Relaxed structures from a DFT study of these cases:
- an O vacancy with added N near the interface of amorphous Al2O3 on amorphous InGaZn4O7
- an O vacancy near the interface of amorphous Al2O3 on amorphous InGaZn4O7

They can include metastable forms and reference structures, such as a clean host or a free molecule. Learned potentials proposed many of the starting structures, and made any amorphous part.

A periodic cell (Al52Ga11In11NO154Zn44, net moment 1 μB), relaxed in r2SCAN:
273
Lattice="11 0 0 0 11 0 0 0 25.5228" pbc="T T T"
Al 3.633 1.327 0.045
Zn 3.681 4.393 0.011
O 5.646 3.907 0.124
N 8.95 4.267 0.226
O 8.551 7.679 0.167
Zn 0.58 1.357 0.299
Zn 2.223 6.966 0.406
Zn 10.509 7.851 0.431
Zn 5.109 8.611 0.393
Al 10.755 4.518 0.474
Ga 6.629 0.44 0.575
In 7.489 5.731 0.603
O 6.979 9.658 0.602
O 3.225 8.85 0.767
Zn 8.593 2.566 1.217
O 3.057 5.59 1.397
O 6.046 7.131 1.43
O 3.925 1.879 1.699
O 10.419 1.605 1.847
O 6.826 1.376 2.126
O 0.942 7.581 2.051
In 7.785 8.393 2.138
O 0.016 4.477 2.248
In 5.667 3.17 2.352
O 7.627 4.017 2.374
Zn 4.49 6.492 2.408
Zn 1.474 5.701 2.643
Zn 2.385 8.912 2.626
O 8.873 6.677 2.711
Zn 10.707 10.947 2.805
O 9.557 9.399 2.946
O 1.675 10.687 3.015
Ga 3.055 0.95 3.076
Zn 0.344 2.761 3.224
O 4.838 4.86 3.386
Zn 10.509 7.68 3.492
O 3.813 7.902 3.613
In 8.969 4.843 3.735
O 6.97 9.54 3.657
Zn 6.35 0.559 3.819
O 4.426 10.95 3.784
O 2.178 2.414 3.858
O 5.375 2.46 4.487
O 1.995 5.47 4.516
Zn 5.261 8.969 4.454
Ga 8.677 10.004 4.604
O 10.308 0.169 4.813
O 10.225 3.363 4.776
In 3.432 3.821 4.756
O 0.945 8.369 4.804
Zn 5.747 5.763 4.871
Zn 2.638 7.308 5.089
O 9.982 6.29 5.173
Zn 1.047 10.325 5.233
O 7.676 0.427 5.338
O 7.565 5.04 5.36
Zn 4.379 0.64 5.645
O 6.367 7.408 5.592
In 0.41 4.826 5.806
O 8.945 8.653 5.834
Zn 9.462 1.594 5.904
Ga 8.144 6.878 5.966
O 2.515 0.296 6.136
In 6.468 3.261 6.211
O 4.676 4.676 6.15
O 5.031 9.796 6.214
In 10.8 7.946 6.581
O 1.888 3.585 6.686
O 3.305 7.729 6.84
Zn 6.663 10.797 6.899
Zn 1.556 1.653 7.009
O 5.465 1.466 7.097
O 8.227 2.464 7.141
Zn 5.4 8.169 7.254
Zn 2.956 9.647 7.317
O 0.845 9.537 7.377
O 0.629 6.187 7.481
O 10.752 1.499 7.597
O 8.745 6.898 7.786
Zn 4.719 5.127 8.024
Zn 2.397 6.822 8.245
O 6.282 4.036 8.258
O 6.767 9.603 8.412
Zn 9.726 2.874 8.531
Ga 2.015 3.841 8.546
Zn 4.258 1.183 8.581
O 5.622 6.773 8.56
Zn 0.099 10.829 8.599
Zn 7.003 2.312 8.773
O 2.605 2.128 8.923
Zn 7.333 5.63 8.864
O 3.883 10.3 8.924
Zn 10.276 5.742 8.955
O 3.149 5.13 9.165
In 8.356 8.515 9.178
O 8.834 4.475 9.345
O 0.433 4.01 9.43
O 9.563 10.139 9.667
O 2.392 7.718 9.892
O 5.705 1.383 9.954
O 8.579 2.039 10.058
Zn 5.711 10.229 10.061
O 1.185 10.965 10.239
O 10.453 7.153 10.278
Zn 5.54 7.292 10.411
O 7.542 7.076 10.451
In 2.864 9.615 10.673
Ga 8.596 0.367 10.793
In 2.147 1.7 10.983
Ga 8.44 3.679 11.089
Ga 1.095 7.267 11.079
Zn 3.476 5.125 11.216
O 6.619 3.909 11.342
O 4.782 8.857 11.261
O 7.231 10.309 11.294
Ga 5.426 2.482 11.382
Zn 0.422 4.4 11.38
Zn 10.814 9.987 11.39
O 3.729 3.205 11.595
Zn 9 6.948 11.744
O 3.474 0.317 11.817
O 9.618 4.934 11.844
O 4.942 6.147 11.954
O 1.71 5.77 12.069
O 1.204 8.821 12.061
O 9.79 0.413 12.18
O 0.728 2.656 12.168
O 9.403 8.639 12.677
Zn 6.484 5.312 12.751
O 8.449 2.631 12.863
Zn 4.725 7.849 12.979
Zn 7.746 9.584 13.001
O 5.633 1.606 13.111
Ga 10.177 1.977 13.123
Al 4.113 0.538 13.413
O 8.008 6.224 13.609
Zn 0.021 8.597 13.697
Zn 9.679 5.282 13.787
O 3.006 7.53 13.888
Zn 4.26 3.288 13.96
Al 1.996 6.073 14.024
Ga 7.09 2.425 14.078
O 6.334 8.32 14.1
Zn 1.551 2.672 14.158
O 0.224 6.672 14.24
O 3.183 1.664 14.295
O 6.145 4.067 14.298
O 2.667 4.417 14.255
O 4.219 9.985 14.326
O 0.179 1.246 14.436
O 10.518 3.711 14.377
O 7.199 10.641 14.58
Al 7.574 7.316 14.948
Al 2.854 8.924 14.94
O 1.237 9.634 14.86
Al 5.782 9.765 15.231
Al 0.354 0.001 15.578
O 7.777 1.892 15.724
Al 8.127 0.189 15.942
O 9.032 7.806 15.86
O 9.697 10.404 15.942
Al 5.854 4.758 16.015
O 4.323 5.69 15.989
O 1.823 6.024 16.026
O 4.538 3.246 16.121
Al 10.709 3.744 16.096
Al 2.943 4.406 16.148
Al 0.173 6.703 16.063
O 6.83 6.354 16.211
O 1.439 3.257 16.323
O 5.282 0.162 16.548
O 10.063 5.399 16.537
O 3.176 8.417 16.59
O 6.386 8.931 16.68
O 7.345 4.135 16.947
Al 9.713 8.963 16.976
O 0.839 0.54 17.105
Al 4.763 1.787 17.07
O 0.312 8.188 17.08
O 9.794 2.825 17.226
Al 8.454 5.424 17.413
Al 3.452 6.5 17.36
Al 7.891 2.505 17.493
Al 1.529 2.006 17.61
O 7.727 0.084 17.704
Al 6.372 7.493 17.759
Al 1.908 8.661 17.828
O 3.058 4.707 17.935
O 3.225 1.557 17.955
Al 6.066 10.284 17.967
O 6.111 2.319 18.157
O 4.981 6.584 18.391
O 7.754 6.656 18.505
O 2.391 7.196 18.621
O 9.466 9.469 18.669
O 2.215 10.042 18.838
O 0.954 2.905 19.049
Al 10.097 3.116 19.049
O 9.144 4.632 19.009
O 5.948 8.842 19.045
O 8.712 1.954 19.139
Al 8.921 0.178 19.234
O 5.081 0.151 19.339
Al 3.325 0.352 19.254
Al 2.575 4.231 19.526
Al 5.732 3.082 19.679
O 6.431 4.692 19.951
Al 8.141 5.693 20.021
Al 5.179 5.932 20.017
O 3.946 3.079 20.097
O 1.139 5.292 20.052
O 0.711 8.431 20.148
Al 9.98 8.542 20.075
O 10.677 0.323 20.24
Al 1.997 6.991 20.33
O 9.29 7.038 20.443
Al 1.171 10.166 20.417
Al 5.021 8.637 20.542
O 7.75 10.793 20.546
O 3.578 5.554 20.613
O 2.444 0.426 20.79
Al 6.103 0.338 20.891
O 3.293 8.322 20.968
O 5.94 2.079 21.122
O 5.854 7.145 21.133
O 10.28 3.147 21.17
Al 0.66 4.358 21.418
O 9.563 9.235 21.648
Al 10.748 1.394 21.701
O 5.296 9.95 21.656
Al 4.298 2.615 21.841
O 8.354 5.438 21.838
O 2.238 3.741 22.019
O 1.835 6.613 22.128
Al 9.031 7.161 22.197
Al 8.383 10.434 22.221
O 0.929 10.113 22.357
O 9.249 1.075 22.547
Al 9.173 4.079 22.479
Al 3.328 5.326 22.505
Al 2.36 0.316 22.585
O 3.991 1.118 22.742
O 4.79 4.069 22.783
Al 2.973 8.048 22.75
O 1.09 1.655 22.896
O 10.801 4.812 22.919
O 6.822 0.304 22.951
Al 5.984 7.206 23.033
O 7.656 7.898 22.955
O 4.225 6.82 23.122
O 10.444 7.464 23.235
O 7.733 3.311 23.302
Al 10.591 9.29 23.353
Al 5.07 10.527 23.392
O 3.251 9.82 23.473
Al 7.917 1.567 23.594
Al 0.819 6.328 23.666
Al 1.72 3.254 23.796
Al 6.174 4.199 23.928
O 8.926 9.91 23.902
O 2.312 5.067 24.065
O 6.556 5.877 24.118
O 5.777 8.828 24.079
O 1.948 7.824 24.23
Al 7.694 8.821 24.557
O 3.138 2.73 24.713
Al 2.111 9.551 25.007
O 5.047 0.361 25.093
O 0.506 3.167 25.128
O 0.288 9.485 25.064
O 7.974 1.376 25.292
O 2.164 0.327 25.444
O 0.295 6.087 25.402

A periodic cell (Al52Ga11In11NO154Zn44, net moment 1 μB), relaxed in r2SCAN:
273
Lattice="11 0 0 0 11 0 0 0 25.5228" pbc="T T T"
O 2.177 0.315 0.001
Zn 3.574 4.392 0.044
Al 3.616 1.349 0.061
Zn 0.542 1.292 0.23
O 5.532 3.903 0.183
O 8.557 7.768 0.181
Al 10.726 4.521 0.413
Zn 2.23 6.961 0.374
Zn 10.509 7.896 0.442
Zn 5.084 8.63 0.381
Ga 6.636 0.496 0.515
O 6.986 9.723 0.583
In 7.525 5.824 0.66
O 3.202 8.828 0.787
O 2.991 5.601 1.434
O 6.011 7.19 1.442
Zn 8.61 2.272 1.476
O 3.949 1.872 1.717
O 10.424 1.545 1.86
O 6.858 1.346 2.13
O 7.765 3.943 2.128
O 0.874 7.587 2.075
In 7.752 8.453 2.127
O 10.907 4.45 2.193
In 5.701 3.188 2.293
Zn 4.458 6.51 2.393
Zn 1.381 5.702 2.617
O 8.713 6.615 2.612
Zn 2.36 8.887 2.635
Zn 10.739 10.882 2.824
O 9.544 9.366 2.959
O 1.683 10.67 3.038
Ga 3.056 0.941 3.068
Zn 0.344 2.751 3.209
O 4.866 4.872 3.337
Zn 10.467 7.661 3.519
O 3.795 7.901 3.627
In 8.952 4.811 3.662
O 6.954 9.574 3.663
O 2.171 2.413 3.836
O 4.411 10.969 3.828
Zn 6.316 0.607 3.862
O 5.478 2.502 4.403
O 1.968 5.455 4.473
Zn 5.264 8.949 4.452
Ga 8.654 10.009 4.61
O 10.205 3.349 4.737
In 3.438 3.827 4.695
O 10.293 0.156 4.809
Zn 5.74 5.75 4.844
O 0.924 8.358 4.834
O 9.968 6.283 5.067
Zn 2.612 7.296 5.089
O 7.565 5.013 5.292
Zn 1.016 10.3 5.262
O 7.678 0.435 5.359
O 6.355 7.383 5.579
Zn 4.319 0.536 5.702
In 0.391 4.81 5.77
O 8.929 8.627 5.798
Zn 9.45 1.578 5.918
Ga 8.13 6.855 5.924
O 4.661 4.66 6.113
O 2.466 0.244 6.179
In 6.465 3.239 6.189
O 5.071 9.761 6.215
In 10.761 7.928 6.598
O 1.863 3.576 6.666
O 3.279 7.726 6.84
Zn 6.661 10.796 6.917
O 5.42 1.459 7.05
Zn 1.55 1.649 7.026
O 8.218 2.466 7.147
Zn 5.378 8.155 7.257
O 0.601 6.159 7.444
O 0.787 9.511 7.417
Zn 2.862 9.604 7.398
O 10.734 1.49 7.592
O 8.755 6.886 7.742
Zn 4.7 5.115 7.995
O 6.268 4.035 8.222
Zn 2.372 6.791 8.231
O 6.778 9.605 8.429
Zn 9.727 2.87 8.541
Ga 2.001 3.834 8.529
O 5.61 6.757 8.545
Zn 4.259 1.183 8.58
Zn 0.072 10.838 8.623
Zn 7.013 2.34 8.787
O 2.588 2.117 8.894
Zn 7.317 5.623 8.856
Zn 10.262 5.724 8.947
O 3.873 10.298 8.923
O 3.135 5.125 9.14
In 8.372 8.502 9.166
O 8.812 4.471 9.341
O 0.418 4.006 9.414
O 9.541 10.144 9.682
O 5.71 1.39 9.936
O 2.364 7.737 9.851
O 8.581 2.043 10.067
Zn 5.714 10.224 10.071
O 10.434 7.158 10.244
O 1.183 10.969 10.243
O 7.539 7.071 10.429
Zn 5.535 7.279 10.402
In 2.861 9.611 10.687
Ga 8.579 0.373 10.813
In 2.154 1.7 10.978
Ga 1.079 7.271 11.048
Ga 8.437 3.682 11.099
Zn 3.473 5.113 11.225
O 4.778 8.843 11.249
O 6.614 3.91 11.337
O 7.202 10.345 11.334
Ga 5.423 2.479 11.381
Zn 0.42 4.403 11.372
Zn 10.804 9.995 11.4
O 3.719 3.191 11.52
Zn 8.987 6.949 11.741
O 3.491 0.316 11.812
O 9.617 4.943 11.835
O 4.944 6.141 11.947
O 1.705 5.778 12.038
O 1.2 8.816 12.039
O 9.79 0.427 12.182
O 0.732 2.667 12.155
O 9.406 8.651 12.644
Zn 6.479 5.307 12.761
O 8.457 2.643 12.871
Zn 4.741 7.846 12.981
Zn 7.748 9.582 13.018
O 5.643 1.625 13.117
Ga 10.188 1.99 13.126
Al 4.128 0.536 13.412
O 8.007 6.234 13.603
Zn 0.017 8.59 13.684
Zn 9.671 5.283 13.788
O 3.011 7.535 13.867
Zn 4.309 3.272 14.03
Al 2.002 6.077 14.01
Ga 7.114 2.426 14.102
Zn 1.576 2.69 14.138
O 6.345 8.324 14.099
O 2.722 4.434 14.213
O 0.218 6.673 14.215
O 3.199 1.668 14.285
O 6.184 4.076 14.319
O 4.23 9.986 14.327
O 0.208 1.248 14.411
O 10.525 3.726 14.382
O 7.212 10.64 14.596
O 1.24 9.625 14.83
Al 2.861 8.921 14.934
Al 7.575 7.314 14.962
Al 5.79 9.763 15.246
Al 0.368 10.998 15.549
O 7.797 1.894 15.752
O 9.048 7.824 15.835
O 9.713 10.422 15.949
Al 8.13 0.186 15.967
Al 5.891 4.778 16.041
O 4.345 5.702 15.993
O 1.819 6.013 15.975
Al 0.181 6.715 16.043
O 4.584 3.252 16.136
Al 10.752 3.771 16.102
Al 2.962 4.44 16.127
O 1.489 3.258 16.246
O 6.825 6.373 16.226
O 5.32 0.164 16.544
O 10.097 5.417 16.572
O 3.186 8.416 16.582
O 6.365 8.905 16.694
O 7.387 4.153 16.968
Al 9.729 8.966 16.965
O 0.904 0.53 17.057
Al 4.827 1.79 17.087
O 0.33 8.193 17.063
O 9.846 2.857 17.235
Al 3.503 6.498 17.391
Al 1.609 1.999 17.518
Al 7.951 2.532 17.517
Al 8.529 5.382 17.515
O 7.729 0.026 17.716
Al 6.411 7.465 17.789
Al 1.921 8.656 17.823
O 3.279 1.541 17.929
O 3.065 4.729 17.914
Al 6.071 10.254 17.97
O 6.154 2.335 18.192
O 5.015 6.559 18.425
O 7.775 6.612 18.559
O 2.416 7.198 18.62
O 9.468 9.435 18.663
O 2.214 10.038 18.835
O 1.086 2.939 18.916
O 8.771 1.909 19.095
Al 10.187 3.078 19.092
O 9.163 4.583 19.073
O 5.967 8.828 19.073
Al 8.928 0.146 19.235
Al 3.318 0.352 19.245
O 5.078 0.139 19.322
Al 2.505 4.184 19.465
Al 5.731 3.098 19.709
O 6.443 4.694 20.038
O 3.932 3.105 20.094
O 1.134 5.288 20.059
Al 8.175 5.629 20.131
Al 5.181 5.935 20.071
O 0.718 8.409 20.139
Al 9.992 8.508 20.059
O 10.666 0.251 20.262
Al 2.015 6.96 20.328
Al 1.177 10.14 20.417
O 9.331 6.995 20.462
O 3.56 5.582 20.634
Al 5.021 8.651 20.565
O 7.745 10.812 20.557
O 2.436 0.424 20.787
Al 6.092 0.349 20.856
O 10.522 3.028 20.936
O 3.289 8.347 20.976
O 5.898 2.074 21.142
O 5.837 7.165 21.182
Al 0.579 4.349 21.411
O 9.507 9.188 21.644
Al 10.735 1.428 21.667
O 5.291 9.988 21.663
Al 4.245 2.635 21.843
O 2.191 3.751 22.049
O 8.342 5.547 22
O 1.812 6.64 22.139
Al 9.008 7.299 22.184
Al 8.393 10.487 22.228
O 0.945 10.055 22.359
O 9.227 1.132 22.53
Al 3.276 5.339 22.509
Al 2.343 0.313 22.58
Al 2.94 8.074 22.749
O 3.955 1.143 22.763
O 4.708 4.085 22.813
O 1.061 1.609 22.933
O 10.786 4.81 22.937
O 6.832 0.325 23.01
O 7.615 7.939 23.006
Al 5.945 7.231 23.075
O 4.18 6.843 23.151
Al 8.963 4.572 23.283
O 10.415 7.487 23.279
O 7.553 3.377 23.417
Al 10.605 9.305 23.377
Al 5.06 10.569 23.39
O 3.241 9.844 23.497
Al 7.9 1.653 23.573
Al 0.795 6.339 23.656
Al 1.654 3.246 23.78
O 8.954 9.948 23.897
Al 6.031 4.232 24.001
O 2.264 5.085 24.095
O 5.739 8.874 24.095
O 6.465 5.905 24.198
O 1.91 7.855 24.239
Al 7.689 8.888 24.556
O 3.048 2.735 24.752
Al 2.114 9.565 25.023
O 5.041 0.417 25.09
O 0.429 3.123 25.134
O 0.287 9.544 25.094
N 9.057 4.772 25.151
O 8.021 1.476 25.301
O 0.289 6.111 25.422

A periodic cell (Al52Ga11In11NO154Zn44, charge +1), relaxed in r2SCAN:
273
Lattice="11 0 0 0 11 0 0 0 25.5228" pbc="T T T"
O 2.2 0.318 0.004
Al 3.644 1.351 0.046
Zn 3.577 4.388 0.042
O 5.537 3.912 0.171
O 8.567 7.743 0.191
Zn 0.593 1.341 0.253
Al 10.748 4.554 0.42
Zn 2.261 6.963 0.372
Zn 10.529 7.901 0.42
Zn 5.114 8.648 0.396
Ga 6.674 0.516 0.537
In 7.549 5.8 0.606
O 7.016 9.733 0.598
O 3.227 8.836 0.789
Zn 8.616 2.772 0.984
O 3.014 5.607 1.446
O 6.053 7.192 1.458
O 3.916 1.905 1.71
O 10.411 1.651 1.797
O 6.815 1.415 2.109
O 0.909 7.617 2.087
In 7.776 8.462 2.133
O 7.678 4.078 2.181
O 10.909 4.516 2.224
In 5.682 3.209 2.289
Zn 4.488 6.514 2.388
Zn 1.404 5.735 2.628
Zn 2.376 8.919 2.612
Zn 10.653 0 2.741
O 8.816 6.718 2.724
O 9.553 9.431 2.966
O 1.648 10.701 3.037
Ga 3.035 0.975 3.051
Zn 0.311 2.784 3.182
O 4.851 4.879 3.372
Zn 10.485 7.699 3.496
O 3.813 7.918 3.627
In 8.962 4.851 3.671
O 6.968 9.617 3.674
Zn 6.329 0.618 3.801
O 4.391 10.979 3.818
O 2.145 2.428 3.855
O 5.432 2.474 4.435
Zn 5.275 8.967 4.427
O 1.971 5.497 4.504
Ga 8.685 10.037 4.613
In 3.413 3.85 4.698
O 10.304 0.208 4.797
O 10.195 3.375 4.76
O 0.948 8.4 4.837
Zn 5.734 5.78 4.861
Zn 2.636 7.333 5.094
Zn 1.081 10.369 5.08
O 9.966 6.319 5.154
O 7.555 5.038 5.302
O 7.696 0.474 5.363
O 6.354 7.413 5.61
Zn 4.333 0.592 5.672
In 0.388 4.838 5.786
O 8.924 8.682 5.847
Zn 9.445 1.607 5.904
Ga 8.145 6.882 5.936
O 4.662 4.658 6.124
O 2.47 0.247 6.163
In 6.456 3.259 6.158
O 5.087 9.797 6.191
In 10.783 7.974 6.581
O 1.852 3.581 6.667
O 3.326 7.768 6.863
Zn 6.67 10.815 6.902
Zn 1.524 1.652 6.983
O 5.425 1.464 7.072
O 8.199 2.478 7.146
Zn 5.376 8.209 7.271
Zn 2.806 9.636 7.407
O 0.619 6.2 7.459
O 0.809 9.476 7.522
O 10.708 1.498 7.574
O 8.716 6.888 7.769
Zn 4.695 5.11 7.995
O 6.288 4.055 8.216
Zn 2.375 6.812 8.236
O 6.709 9.556 8.397
Ga 1.998 3.826 8.527
O 5.609 6.758 8.526
Zn 4.237 1.185 8.585
Zn 9.74 2.886 8.557
Zn 0.057 10.852 8.623
Zn 6.996 2.338 8.772
O 2.558 2.097 8.885
Zn 7.326 5.637 8.851
Zn 10.265 5.749 8.933
O 3.868 10.29 8.93
O 3.135 5.12 9.129
In 8.357 8.506 9.171
O 8.812 4.486 9.342
O 0.405 4.011 9.4
O 9.507 10.162 9.653
O 5.706 1.392 9.93
O 2.395 7.706 9.886
O 8.56 2.05 10.049
Zn 5.682 10.221 10.069
O 10.424 7.16 10.257
O 1.156 10.967 10.257
O 7.52 7.066 10.424
Zn 5.512 7.262 10.398
In 2.836 9.6 10.696
Ga 8.558 0.382 10.796
In 2.145 1.694 10.985
Ga 8.416 3.677 11.106
Ga 1.072 7.26 11.055
Zn 3.457 5.107 11.232
O 4.778 8.838 11.241
O 6.595 3.915 11.326
O 7.198 10.306 11.286
Ga 5.408 2.479 11.384
Zn 0.405 4.395 11.366
Zn 10.774 9.987 11.406
O 3.702 3.183 11.481
Zn 8.972 6.939 11.743
O 3.495 0.303 11.799
O 9.602 4.931 11.833
O 4.937 6.143 11.938
O 1.692 5.762 12.034
O 1.183 8.817 12.032
O 0.713 2.66 12.146
O 9.757 0.427 12.17
O 9.401 8.665 12.618
Zn 6.468 5.299 12.77
O 8.439 2.633 12.857
Zn 4.74 7.841 12.992
Zn 7.733 9.581 13.009
O 5.637 1.615 13.107
Ga 10.174 1.989 13.129
Al 4.126 0.519 13.407
O 8.006 6.238 13.589
Zn 0.005 8.582 13.688
Zn 9.658 5.263 13.792
O 3.002 7.52 13.856
Al 1.986 6.06 14.01
Ga 7.107 2.413 14.105
Zn 1.57 2.673 14.139
Zn 4.309 3.253 14.072
O 6.354 8.326 14.085
O 2.718 4.416 14.201
O 0.193 6.664 14.189
O 3.192 1.652 14.27
O 6.182 4.067 14.321
O 4.231 9.967 14.322
O 0.211 1.215 14.382
O 10.503 3.697 14.383
O 7.208 10.647 14.579
O 1.24 9.607 14.827
Al 2.86 8.9 14.936
Al 7.574 7.309 14.967
Al 5.795 9.761 15.251
Al 0.364 10.98 15.542
O 7.805 1.888 15.747
O 9.074 7.796 15.818
O 1.779 5.987 15.941
O 9.709 10.399 15.936
Al 8.13 0.177 15.962
O 4.325 5.682 15.996
Al 0.145 6.712 16.025
O 4.585 3.239 16.143
Al 10.748 3.756 16.107
Al 2.932 4.44 16.125
Al 5.889 4.77 16.053
O 1.484 3.237 16.238
O 6.787 6.375 16.204
O 5.327 0.148 16.543
O 10.093 5.397 16.571
O 3.187 8.389 16.581
O 6.415 8.901 16.684
O 0.89 0.531 17.048
O 7.395 4.149 16.976
Al 9.726 8.95 16.968
Al 4.833 1.774 17.097
O 0.33 8.18 17.056
O 9.844 2.848 17.246
Al 3.524 6.487 17.412
Al 1.615 1.989 17.525
Al 7.953 2.514 17.524
Al 8.562 5.339 17.557
O 7.741 0.032 17.712
Al 6.428 7.446 17.785
Al 1.918 8.634 17.825
O 3.281 1.519 17.926
O 3.04 4.726 17.911
Al 6.089 10.243 17.975
O 6.16 2.326 18.191
O 5.038 6.521 18.421
O 7.793 6.59 18.552
O 2.425 7.184 18.623
O 9.466 9.418 18.663
O 2.21 10.03 18.819
O 1.093 2.932 18.916
O 8.774 1.899 19.108
Al 10.197 3.058 19.113
O 9.182 4.566 19.105
O 5.959 8.803 19.052
Al 8.939 0.136 19.243
Al 3.33 0.33 19.245
O 5.091 0.122 19.324
Al 2.506 4.179 19.483
Al 5.75 3.082 19.715
O 3.948 3.103 20.085
O 6.467 4.678 20.057
O 1.131 5.282 20.076
Al 5.199 5.915 20.077
O 0.719 8.396 20.128
Al 9.989 8.49 20.065
Al 8.187 5.601 20.172
O 10.673 0.243 20.255
Al 2.017 6.952 20.332
Al 1.177 10.13 20.414
O 9.314 6.986 20.48
O 7.75 10.774 20.548
O 3.568 5.576 20.624
Al 5.027 8.631 20.557
O 2.442 0.411 20.78
Al 6.102 0.325 20.876
O 10.538 3.016 20.947
O 3.293 8.335 20.966
O 5.907 2.055 21.14
O 5.859 7.151 21.174
Al 0.574 4.346 21.436
Al 10.746 1.415 21.673
O 9.537 9.176 21.654
O 5.287 9.958 21.662
Al 4.253 2.627 21.837
O 2.203 3.752 22.043
O 8.408 5.511 22.057
O 1.826 6.637 22.142
Al 9.034 7.262 22.213
Al 8.406 10.457 22.222
O 0.96 10.052 22.355
O 9.224 1.111 22.506
Al 3.294 5.339 22.502
Al 2.354 0.311 22.575
Al 2.96 8.074 22.745
O 3.972 1.129 22.751
O 4.715 4.089 22.787
O 1.072 1.608 22.941
O 6.828 0.296 22.967
O 10.813 4.785 22.991
O 7.637 7.932 23.008
O 4.205 6.845 23.14
Al 5.967 7.229 23.069
O 10.439 7.478 23.299
O 7.51 3.356 23.353
Al 8.969 4.523 23.388
Al 10.619 9.302 23.373
Al 5.069 10.557 23.392
Al 7.869 1.645 23.504
O 3.257 9.841 23.497
Al 0.824 6.333 23.666
Al 1.684 3.255 23.779
O 8.965 9.938 23.901
Al 6.029 4.219 23.98
O 2.303 5.095 24.094
O 5.766 8.866 24.108
O 6.498 5.889 24.179
O 1.941 7.855 24.241
Al 7.702 8.884 24.561
O 3.103 2.731 24.711
Al 2.131 9.57 25.019
O 5.071 0.41 25.095
O 0.306 9.536 25.09
O 8.015 1.466 25.234
O 0.537 3.175 25.18
N 9.031 4.508 25.28
O 0.337 6.136 25.442
